Relaxed structures: Fm-3m PbSe(100) on I-42d SiO2(001)

5 cells of PbSe(100) on 4 of SiO2(001), with [031] along [100]; the film is strained by +0.6% and +0.6% in the plane and +0.1% along its normal. The learned potential PET-MAD placed the film on the substrate, for up to three pairs of terminations. DFT then relaxed up to 6 Å on each side of the interface, with the rest of the substrate held and the rest of the film rigid, and the same atoms of each slab alone.

The strained slab of Fm-3m PbSe(100) alone (40 Pb and 40 Se atoms), relaxed in r2SCAN+rVV10:
80
Lattice="9.7713 0 0 0 9.7713 0 0 0 34.56" pbc="T T F"
Pb 5.603 0.766 6.624
Se 8.539 1.674 6.557
Pb 1.695 2.72 6.624
Se 4.631 3.628 6.557
Pb 7.558 4.674 6.623
Se 0.722 5.582 6.557
Pb 3.647 6.628 6.624
Se 6.584 7.537 6.558
Pb 9.51 8.582 6.624
Se 2.676 9.491 6.558
Se 5.605 0.715 9.514
Pb 8.535 1.704 9.483
Se 1.696 2.668 9.514
Pb 4.626 3.659 9.484
Se 7.559 4.623 9.514
Pb 0.718 5.612 9.483
Se 3.65 6.577 9.514
Pb 6.58 7.567 9.484
Se 9.513 8.531 9.514
Pb 2.672 9.521 9.484
Pb 5.605 0.729 12.672
Se 8.537 1.706 12.672
Pb 1.697 2.683 12.672
Se 4.628 3.66 12.672
Pb 7.559 4.637 12.672
Se 0.72 5.614 12.672
Pb 3.651 6.591 12.672
Se 6.582 7.569 12.672
Pb 9.514 8.546 12.672
Se 2.674 9.523 12.672
Se 5.605 0.729 15.748
Pb 8.537 1.706 15.748
Se 1.697 2.683 15.748
Pb 4.628 3.66 15.748
Se 7.559 4.637 15.748
Pb 0.72 5.614 15.748
Se 3.651 6.591 15.748
Pb 6.582 7.569 15.748
Se 9.514 8.546 15.748
Pb 2.674 9.523 15.748
Pb 5.605 0.729 18.822
Se 8.537 1.706 18.822
Pb 1.697 2.683 18.822
Se 4.628 3.66 18.822
Pb 7.559 4.637 18.822
Se 0.72 5.614 18.822
Pb 3.651 6.591 18.822
Se 6.582 7.569 18.822
Pb 9.514 8.546 18.822
Se 2.674 9.523 18.822
Se 5.605 0.729 21.897
Pb 8.537 1.706 21.897
Se 1.697 2.683 21.897
Pb 4.628 3.66 21.897
Se 7.559 4.637 21.897
Pb 0.72 5.614 21.897
Se 3.651 6.591 21.897
Pb 6.582 7.569 21.897
Se 9.514 8.546 21.897
Pb 2.674 9.523 21.897
Pb 5.609 0.736 25.104
Se 8.54 1.713 25.097
Pb 1.7 2.69 25.104
Se 4.632 3.667 25.097
Pb 7.563 4.644 25.104
Se 0.723 5.622 25.097
Pb 3.655 6.599 25.104
Se 6.586 7.576 25.097
Pb 9.518 8.553 25.104
Se 2.678 9.53 25.097
Se 5.614 0.741 27.996
Pb 8.534 1.717 27.976
Se 1.706 2.695 27.996
Pb 4.625 3.671 27.976
Se 7.568 4.649 27.996
Pb 0.717 5.625 27.976
Se 3.66 6.603 27.996
Pb 6.58 7.58 27.976
Se 9.523 8.558 27.996
Pb 2.671 9.534 27.976
